Relaxed surfaces of CaAu3Cu4O12 (Im-3)

Miller indices refer to the conventional cell with roughly a = 7.4 Å. A slab's termination, or an adsorbate's site, needn't be the most stable one. Unless it was free, the lattice is the bulk crystal's, which may come from another functional.

A (110) slab (12 Au, 4 Ca, 16 Cu and 48 O atoms, net moment 4.4 μB), relaxed in RPBE with the first 32 atoms held:
80
Lattice="7.6338 0 0 0 10.7959 0 0 0 25.1353" pbc="T T F"
O 0 0.681 11.028
O 3.817 6.079 11.028
Cu 1.908 0 11.155
Cu 5.725 0 11.155
Au 0 2.699 11.155
Au 3.817 2.699 11.155
Cu 1.908 5.398 11.155
Cu 5.725 5.398 11.155
Au 0 8.097 11.155
Au 3.817 8.097 11.155
O 0 4.717 11.281
O 3.817 10.115 11.281
O 2.479 1.627 12.227
O 5.155 1.627 12.227
O 1.338 7.024 12.227
O 6.296 7.024 12.227
O 2.3 4.452 12.908
O 5.334 4.452 12.908
O 1.517 9.85 12.908
O 6.117 9.85 12.908
O 0 2.825 13.173
O 3.817 8.223 13.173
Au 0 0 13.854
Ca 3.817 0 13.854
Cu 1.908 2.699 13.854
Cu 5.725 2.699 13.854
Ca 0 5.398 13.854
Au 3.817 5.398 13.854
Cu 1.908 8.097 13.854
Cu 5.725 8.097 13.854
O 3.817 2.572 14.534
O 0 7.97 14.534
O 1.503 4.186 7.483
O 6.131 4.186 7.483
O 2.314 9.584 7.483
O 5.32 9.584 7.483
O 3.817 2.978 7.813
O 0 8.376 7.813
Au 0 5.248 8.249
Au 3.817 10.646 8.249
Cu 1.965 2.664 8.432
Cu 5.669 2.664 8.432
Cu 1.852 8.062 8.432
Cu 5.782 8.062 8.432
Ca 3.817 5.215 8.607
Ca 0 10.613 8.607
O 2.28 0.918 9.06
O 5.354 0.918 9.06
O 0 2.407 9.06
O 1.537 6.316 9.06
O 6.097 6.316 9.06
O 3.817 7.805 9.06
O 2.459 3.82 10.171
O 5.175 3.82 10.171
O 1.358 9.218 10.171
O 6.276 9.218 10.171
O 1.508 0.995 14.744
O 6.126 0.995 14.744
O 2.309 6.393 14.744
O 5.325 6.393 14.744
O 1.381 3.807 15.688
O 6.253 3.807 15.688
O 2.436 9.205 15.688
O 5.198 9.204 15.688
Cu 1.845 0.012 16.584
Cu 5.789 0.012 16.584
O 3.817 0.594 16.59
Au 3.817 2.595 16.647
Cu 1.972 5.41 16.584
Cu 5.662 5.41 16.584
O 0 5.992 16.59
Au 0 7.992 16.647
Au 0 2.69 16.657
Au 3.817 8.088 16.657
O 3.817 4.574 16.947
O 0 9.972 16.947
O 1.459 1.621 17.492
O 6.174 1.621 17.492
O 2.357 7.019 17.492
O 5.276 7.019 17.492

A (110) slab (12 Au, 4 Ca, 16 Cu and 48 O atoms, net moment 3.1 μB), relaxed in RPBE with the first 40 atoms held:
80
Lattice="7.6338 0 0 0 10.7959 0 0 0 25.1353" pbc="T T F"
O 1.503 4.186 6.233
O 6.131 4.186 6.233
O 2.314 9.584 6.233
O 5.32 9.584 6.233
O 3.817 2.978 6.563
O 0 8.376 6.563
Au 0 5.248 6.999
Au 3.817 10.646 6.999
Cu 1.965 2.664 7.182
Cu 5.669 2.664 7.182
Cu 1.852 8.062 7.182
Cu 5.782 8.062 7.182
Ca 3.817 5.215 7.357
Ca 0 10.613 7.357
O 2.28 0.918 7.81
O 5.354 0.918 7.81
O 0 2.407 7.81
O 1.537 6.316 7.81
O 6.097 6.316 7.81
O 3.817 7.805 7.81
O 2.459 3.82 8.921
O 5.175 3.82 8.921
O 1.358 9.218 8.921
O 6.276 9.218 8.921
O 0 0.681 9.778
O 3.817 6.079 9.778
Cu 1.908 0 9.905
Cu 5.725 0 9.905
Au 0 2.699 9.905
Au 3.817 2.699 9.905
Cu 1.908 5.398 9.905
Cu 5.725 5.398 9.905
Au 0 8.097 9.905
Au 3.817 8.097 9.905
O 0 4.717 10.031
O 3.817 10.115 10.031
O 2.479 1.627 10.977
O 5.155 1.627 10.977
O 1.338 7.024 10.977
O 6.296 7.024 10.977
O 2.279 4.457 11.872
O 5.354 4.457 11.872
O 1.538 9.855 11.872
O 6.096 9.855 11.872
O 0 2.94 11.968
O 3.817 8.338 11.968
Ca 3.817 0.091 12.603
Ca 0 5.489 12.603
Au 0 0.081 12.695
Cu 1.911 2.749 12.655
Cu 5.723 2.749 12.655
Au 3.817 5.479 12.695
Cu 1.906 8.147 12.655
Cu 5.728 8.147 12.655
O 3.817 2.546 13.374
O 0 7.944 13.374
O 1.489 1.124 13.55
O 6.144 1.124 13.55
O 2.328 6.522 13.55
O 5.306 6.522 13.55
O 1.415 3.911 14.724
O 6.218 3.911 14.724
O 2.401 9.309 14.724
O 5.232 9.309 14.724
Cu 1.874 0.136 15.525
Cu 5.76 0.136 15.525
O 3.817 0.73 15.507
Au 3.817 2.738 15.485
Cu 1.943 5.534 15.525
Cu 5.691 5.534 15.525
O 0 6.128 15.507
Au 0 8.136 15.485
Au 0 2.803 15.624
Au 3.817 8.201 15.624
O 3.817 4.713 15.817
O 0 10.111 15.817
O 1.458 1.718 16.416
O 6.176 1.718 16.416
O 2.359 7.116 16.416
O 5.275 7.116 16.416

A (110) slab (12 Au, 4 Ca, 16 Cu and 48 O atoms, net moment 4.5 μB), relaxed in RPBE with the first 40 atoms held:
80
Lattice="7.6338 0 0 0 10.7959 0 0 0 25.1353" pbc="T T F"
O 1.459 1.621 6.393
O 6.174 1.621 6.393
O 2.357 7.019 6.393
O 5.276 7.019 6.393
O 3.817 4.574 6.938
O 0 9.972 6.938
Au 3.817 2.595 7.238
Au 0 2.69 7.228
Au 0 7.992 7.238
Au 3.817 8.088 7.228
Cu 1.845 0.012 7.301
Cu 5.789 0.012 7.301
O 3.817 0.594 7.296
Cu 1.972 5.41 7.301
Cu 5.662 5.41 7.301
O 0 5.992 7.296
O 1.381 3.807 8.197
O 6.253 3.807 8.197
O 2.436 9.205 8.197
O 5.198 9.204 8.197
O 1.508 0.995 9.141
O 6.126 0.995 9.141
O 2.309 6.393 9.141
O 5.325 6.393 9.141
O 3.817 2.572 9.351
O 0 7.97 9.351
Au 0 0 10.031
Ca 3.817 0 10.031
Cu 1.908 2.699 10.031
Cu 5.725 2.699 10.031
Ca 0 5.398 10.031
Au 3.817 5.398 10.031
Cu 1.908 8.097 10.031
Cu 5.725 8.097 10.031
O 0 2.825 10.712
O 3.817 8.223 10.712
O 2.3 4.452 10.977
O 5.334 4.452 10.977
O 1.517 9.85 10.977
O 6.117 9.85 10.977
O 2.477 1.613 11.777
O 5.157 1.613 11.777
O 1.34 7.011 11.777
O 6.294 7.011 11.777
Au 3.817 2.753 12.746
O 0 4.748 12.699
Au 0 8.151 12.746
O 3.817 10.146 12.699
Cu 1.919 0.034 12.75
Cu 5.715 0.034 12.75
Au 0 2.721 12.805
Cu 1.898 5.432 12.75
Cu 5.735 5.432 12.75
Au 3.817 8.119 12.805
O 0 0.709 12.907
O 3.817 6.107 12.907
O 2.456 3.88 13.717
O 5.178 3.88 13.717
O 1.361 9.278 13.717
O 6.273 9.278 13.717
O 2.288 0.991 14.936
O 5.346 0.991 14.936
O 0 2.456 14.904
O 1.529 6.389 14.936
O 6.105 6.389 14.936
O 3.817 7.854 14.904
Ca 3.817 5.281 15.3
Ca 0 10.679 15.3
Cu 1.967 2.721 15.544
Cu 5.667 2.721 15.544
Cu 1.85 8.119 15.544
Cu 5.783 8.119 15.544
Au 0 5.315 15.731
Au 3.817 10.713 15.731
O 3.817 3.065 16.137
O 0 8.463 16.137
O 1.508 4.25 16.471
O 6.126 4.25 16.471
O 2.309 9.648 16.471
O 5.325 9.648 16.471

A (110) slab with H2O added as an adsorbate (12 Au, 4 Ca, 16 Cu, 2 H and 49 O atoms, net moment 4.9 μB), relaxed in RPBE with the first 40 atoms held:
83
Lattice="7.6338 0 0 0 10.7959 0 0 0 25.1353" pbc="T T F"
O 1.503 4.186 6.233
O 6.131 4.186 6.233
O 2.314 9.584 6.233
O 5.32 9.584 6.233
O 3.817 2.978 6.563
O 0 8.376 6.563
Au 0 5.248 6.999
Au 3.817 10.646 6.999
Cu 1.965 2.664 7.182
Cu 5.669 2.664 7.182
Cu 1.852 8.062 7.182
Cu 5.782 8.062 7.182
Ca 3.817 5.215 7.357
Ca 0 10.613 7.357
O 2.28 0.918 7.81
O 5.354 0.918 7.81
O 0 2.407 7.81
O 1.537 6.316 7.81
O 6.097 6.316 7.81
O 3.817 7.805 7.81
O 2.459 3.82 8.921
O 5.175 3.82 8.921
O 1.358 9.218 8.921
O 6.276 9.218 8.921
O 0 0.681 9.778
O 3.817 6.079 9.778
Cu 1.908 0 9.905
Cu 5.725 0 9.905
Au 0 2.699 9.905
Au 3.817 2.699 9.905
Cu 1.908 5.398 9.905
Cu 5.725 5.398 9.905
Au 0 8.097 9.905
Au 3.817 8.097 9.905
O 0 4.717 10.031
O 3.817 10.115 10.031
O 2.479 1.627 10.977
O 5.155 1.627 10.977
O 1.338 7.024 10.977
O 6.296 7.024 10.977
O 2.28 4.465 11.937
O 5.319 4.512 11.942
O 6.136 9.876 11.911
O 7.631 2.955 11.975
O 3.811 8.348 11.98
O 1.552 9.897 12.015
Ca 3.855 0.129 12.538
Ca 0.038 5.49 12.473
Cu 1.833 8.146 12.649
Cu 1.901 2.767 12.701
Cu 5.71 2.828 12.723
Cu 5.777 8.176 12.666
Au 7.629 0.133 12.788
Au 3.779 5.518 12.794
O 7.597 7.862 13.304
O 3.806 2.616 13.547
O 6.111 1.196 13.59
O 2.267 6.584 13.591
O 1.433 1.222 13.657
O 5.205 6.647 13.687
O 6.5 4.359 14.545
O 4.798 9.724 14.66
O 1.461 4.059 15.076
Cu 6.197 6.044 15.287
O 1.985 9.24 15.442
Cu 5.501 0.421 15.527
O 3.784 4.923 15.525
Au 3.634 2.925 15.575
Au 7.49 3.109 15.75
O 3.502 0.916 15.846
Cu 2.081 5.666 15.827
Au 3.869 8.399 15.814
Cu 1.623 0.276 15.943
Au 0.072 8.416 15.964
O 7.383 10.394 15.978
O 0.333 6.39 16.159
O 5.888 2.074 16.344
O 5.758 7.614 16.271
O 2.887 7.026 16.811
O 0.978 1.82 16.904
H 1.779 2.33 17.261
O 3.199 3.134 17.558
H 3.848 2.561 18.006

A (110) slab with H2O added as an adsorbate (12 Au, 4 Ca, 16 Cu, 2 H and 49 O atoms, net moment 4.3 μB), relaxed in RPBE with the first 40 atoms held:
83
Lattice="7.6338 0 0 0 10.7959 0 0 0 25.1353" pbc="T T F"
O 1.459 1.621 6.393
O 6.174 1.621 6.393
O 2.357 7.019 6.393
O 5.276 7.019 6.393
O 3.817 4.574 6.938
O 0 9.972 6.938
Au 3.817 2.595 7.238
Au 0 2.69 7.228
Au 0 7.992 7.238
Au 3.817 8.088 7.228
Cu 1.845 0.012 7.301
Cu 5.789 0.012 7.301
O 3.817 0.594 7.296
Cu 1.972 5.41 7.301
Cu 5.662 5.41 7.301
O 0 5.992 7.296
O 1.381 3.807 8.197
O 6.253 3.807 8.197
O 2.436 9.205 8.197
O 5.198 9.204 8.197
O 1.508 0.995 9.141
O 6.126 0.995 9.141
O 2.309 6.393 9.141
O 5.325 6.393 9.141
O 3.817 2.572 9.351
O 0 7.97 9.351
Au 0 0 10.031
Ca 3.817 0 10.031
Cu 1.908 2.699 10.031
Cu 5.725 2.699 10.031
Ca 0 5.398 10.031
Au 3.817 5.398 10.031
Cu 1.908 8.097 10.031
Cu 5.725 8.097 10.031
O 0 2.825 10.712
O 3.817 8.223 10.712
O 2.3 4.452 10.977
O 5.334 4.452 10.977
O 1.517 9.85 10.977
O 6.117 9.85 10.977
O 2.481 1.612 11.772
O 5.163 1.615 11.776
O 1.339 7.003 11.772
O 6.29 7.001 11.781
Cu 1.923 0.029 12.749
Au 3.82 2.75 12.745
O 7.631 4.739 12.702
Au 0 8.14 12.743
O 3.818 10.14 12.691
Cu 5.716 0.028 12.751
Au 0.002 2.711 12.8
Cu 1.898 5.424 12.752
Cu 5.733 5.423 12.762
Au 3.819 8.112 12.799
O 0.004 0.698 12.892
O 3.818 6.1 12.903
O 2.45 3.863 13.71
O 5.179 3.869 13.723
O 1.362 9.266 13.709
O 6.273 9.263 13.713
O 2.293 0.961 14.894
O 5.349 0.971 14.88
O 0.01 2.432 14.888
O 1.517 6.376 14.906
O 3.818 7.849 14.884
O 6.111 6.351 14.952
Ca 0 10.656 15.286
Ca 3.773 5.301 15.357
Cu 1.985 2.694 15.515
Cu 5.681 2.695 15.528
Cu 1.854 8.105 15.529
Cu 5.792 8.092 15.544
Au 0.019 5.284 15.729
Au 3.826 10.691 15.696
O 3.84 3.019 16.122
O 0.01 8.441 16.135
O 5.341 9.642 16.446
O 1.532 4.219 16.461
O 6.212 4.166 16.532
O 2.32 9.636 16.455
H 4.979 5.132 17.786
O 4.227 5.765 17.786
H 3.562 5.363 18.369

A (110) slab with NH3 added as an adsorbate (12 Au, 4 Ca, 16 Cu, 3 H, 1 N and 48 O atoms, net moment 2.5 μB), relaxed in RPBE with the first 40 atoms held:
84
Lattice="7.6338 0 0 0 10.7959 0 0 0 25.1353" pbc="T T F"
O 1.503 4.186 6.233
O 6.131 4.186 6.233
O 2.314 9.584 6.233
O 5.32 9.584 6.233
O 3.817 2.978 6.563
O 0 8.376 6.563
Au 0 5.248 6.999
Au 3.817 10.646 6.999
Cu 1.965 2.664 7.182
Cu 5.669 2.664 7.182
Cu 1.852 8.062 7.182
Cu 5.782 8.062 7.182
Ca 3.817 5.215 7.357
Ca 0 10.613 7.357
O 2.28 0.918 7.81
O 5.354 0.918 7.81
O 0 2.407 7.81
O 1.537 6.316 7.81
O 6.097 6.316 7.81
O 3.817 7.805 7.81
O 2.459 3.82 8.921
O 5.175 3.82 8.921
O 1.358 9.218 8.921
O 6.276 9.218 8.921
O 0 0.681 9.778
O 3.817 6.079 9.778
Cu 1.908 0 9.905
Cu 5.725 0 9.905
Au 0 2.699 9.905
Au 3.817 2.699 9.905
Cu 1.908 5.398 9.905
Cu 5.725 5.398 9.905
Au 0 8.097 9.905
Au 3.817 8.097 9.905
O 0 4.717 10.031
O 3.817 10.115 10.031
O 2.479 1.627 10.977
O 5.155 1.627 10.977
O 1.338 7.024 10.977
O 6.296 7.024 10.977
O 2.269 4.436 11.868
O 5.367 4.436 11.868
O 1.536 9.842 11.852
O 6.098 9.841 11.852
O 0.002 2.921 11.964
O 3.814 8.314 11.957
Ca 0 5.484 12.523
Ca 3.818 0.082 12.634
Au 0 0.062 12.677
Cu 1.897 2.737 12.67
Cu 5.738 2.737 12.671
Au 3.818 5.454 12.678
Cu 1.907 8.134 12.658
Cu 5.727 8.135 12.657
O 3.815 2.566 13.426
O 0.006 7.903 13.368
O 1.483 1.101 13.546
O 6.15 1.1 13.546
O 2.318 6.485 13.528
O 5.32 6.486 13.526
O 2.41 9.227 14.612
O 5.214 9.236 14.598
O 6.226 3.808 14.745
O 1.41 3.806 14.75
O 3.808 0.632 15.399
Au 3.816 2.674 15.437
Cu 1.854 0.023 15.474
Cu 5.777 0.025 15.467
Cu 1.938 5.465 15.484
Cu 5.703 5.467 15.48
Au 7.633 8.019 15.481
Au 3.82 8.127 15.542
Au -0.001 2.683 15.639
O 0.003 6.022 15.559
O 3.819 4.722 15.675
O 0.003 9.991 15.784
O 6.232 1.54 16.448
O 2.366 7.057 16.375
O 5.285 7.066 16.367
O 1.396 1.539 16.454
N 3.817 2.659 17.535
H 2.963 2.166 17.817
H 4.669 2.164 17.816
H 3.819 3.624 17.876
